Relaxed structures: Pmmn TaNi3(100) on Fm-3m Au(111)

2 cells of TaNi3(100) on 6 of Au(111), with [010] along [1-21]; the film is strained by −0.1% and −2.9% in the plane and +1.3% along its normal. The learned potential PET-MAD placed the film on the substrate, for up to three pairs of terminations. DFT then relaxed up to 6 Å on each side of the interface, with the rest of the substrate held and the rest of the film rigid, and the same atoms of each slab alone.

The interface (30 Au, 36 Ni and 12 Ta atoms), relaxed in r2SCAN+rVV10:
78
Lattice="0 5.0357 0 -8.722 0 0 0 0 35.84" pbc="T T F"
Au -8.721 1.676 6.675
Au -5.813 1.676 6.675
Au -2.906 1.676 6.675
Au -7.267 4.194 6.675
Au -4.359 4.194 6.675
Au -1.452 4.194 6.675
Au -7.268 2.514 9.103
Au -4.361 2.514 9.103
Au -1.453 2.514 9.103
Au -5.814 5.032 9.103
Au -2.907 5.032 9.103
Au 0 5.032 9.103
Au -7.268 0.839 11.474
Au -4.361 0.839 11.474
Au -1.454 0.839 11.474
Au -5.815 3.357 11.474
Au -2.907 3.357 11.474
Au 0 3.357 11.474
Au -5.825 1.648 13.842
Au -0.005 1.705 13.838
Au -7.257 4.198 13.84
Au -4.361 4.17 13.823
Au -1.459 4.203 13.825
Au -2.887 1.666 13.853
Au -0.001 0.068 16.179
Au -4.362 2.382 16.185
Au -7.274 2.52 16.245
Au -2.919 4.955 16.239
Au -1.427 2.569 16.273
Au -5.793 4.91 16.268
Ta -6.512 1.216 18.589
Ta -2.142 1.206 18.587
Ni -8.718 2.488 18.554
Ni -6.578 3.743 18.563
Ni -2.225 3.718 18.56
Ni -4.358 4.973 18.553
Ni -4.356 2.507 18.689
Ni -8.717 4.949 18.683
Ni -5.04 1.21 20.674
Ni -0.677 1.216 20.672
Ni -7.289 2.472 20.665
Ni -2.917 2.46 20.688
Ta -5.142 3.74 20.707
Ta -0.783 3.722 20.706
Ni -7.279 5.001 20.688
Ni -2.928 4.992 20.665
Ta -6.477 1.216 22.81
Ta -2.115 1.211 22.81
Ni -8.683 2.475 22.807
Ni -4.324 2.478 22.808
Ni -6.591 3.731 22.817
Ni -2.231 3.732 22.817
Ni -8.685 4.984 22.807
Ni -4.322 4.989 22.808
Ni -5.02 1.215 24.941
Ni -0.659 1.215 24.941
Ni -7.282 2.467 24.946
Ni -2.921 2.467 24.946
Ta -5.13 3.732 24.937
Ta -0.769 3.732 24.937
Ni -7.282 4.994 24.946
Ni -2.921 4.994 24.946
Ta -6.477 1.214 27.067
Ta -2.116 1.214 27.067
Ni -8.691 2.486 27.057
Ni -4.33 2.486 27.057
Ni -6.569 3.731 27.071
Ni -2.208 3.731 27.071
Ni -8.691 4.977 27.057
Ni -4.33 4.977 27.057
Ta -5.125 3.731 29.1
Ta -0.764 3.731 29.1
Ni -5.063 1.212 29.154
Ni -0.702 1.212 29.154
Ni -7.27 2.428 29.154
Ni -2.909 2.428 29.154
Ni -7.27 5.034 29.154
Ni -2.909 5.034 29.154

The strained slab of Pmmn TaNi3(100) alone (36 Ni and 12 Ta atoms), relaxed in r2SCAN+rVV10:
48
Lattice="0 5.0357 0 -8.722 0 0 0 0 24" pbc="T T F"
Ni -4.364 2.535 6.72
Ni -0.003 2.535 6.72
Ni -6.56 3.733 6.693
Ni -2.199 3.733 6.693
Ni -4.364 4.931 6.72
Ni -0.003 4.93 6.72
Ta -6.505 1.215 6.761
Ta -2.144 1.215 6.761
Ni -5.042 1.215 8.795
Ni -0.681 1.215 8.795
Ni -7.282 2.462 8.811
Ni -2.921 2.462 8.811
Ta -5.143 3.733 8.801
Ta -0.782 3.733 8.801
Ni -7.282 5.004 8.811
Ni -2.921 5.003 8.811
Ta -6.488 1.215 10.933
Ta -2.127 1.215 10.933
Ni -8.694 2.479 10.923
Ni -4.333 2.479 10.923
Ni -6.6 3.732 10.93
Ni -2.239 3.732 10.93
Ni -8.694 4.986 10.923
Ni -4.333 4.986 10.923
Ni -5.031 1.215 13.057
Ni -0.67 1.215 13.057
Ni -7.293 2.468 13.062
Ni -2.932 2.468 13.062
Ta -5.141 3.733 13.053
Ta -0.78 3.733 13.053
Ni -7.293 4.995 13.062
Ni -2.932 4.995 13.062
Ta -6.487 1.215 15.183
Ta -2.127 1.215 15.183
Ni -8.702 2.486 15.173
Ni -4.341 2.486 15.173
Ni -6.58 3.732 15.187
Ni -2.219 3.732 15.187
Ni -8.702 4.978 15.173
Ni -4.341 4.978 15.173
Ta -5.136 3.731 17.216
Ta -0.774 3.731 17.216
Ni -5.074 1.213 17.27
Ni -0.713 1.213 17.27
Ni -7.281 2.428 17.27
Ni -2.92 2.428 17.27
Ni -7.281 5.035 17.27
Ni -2.92 5.035 17.27
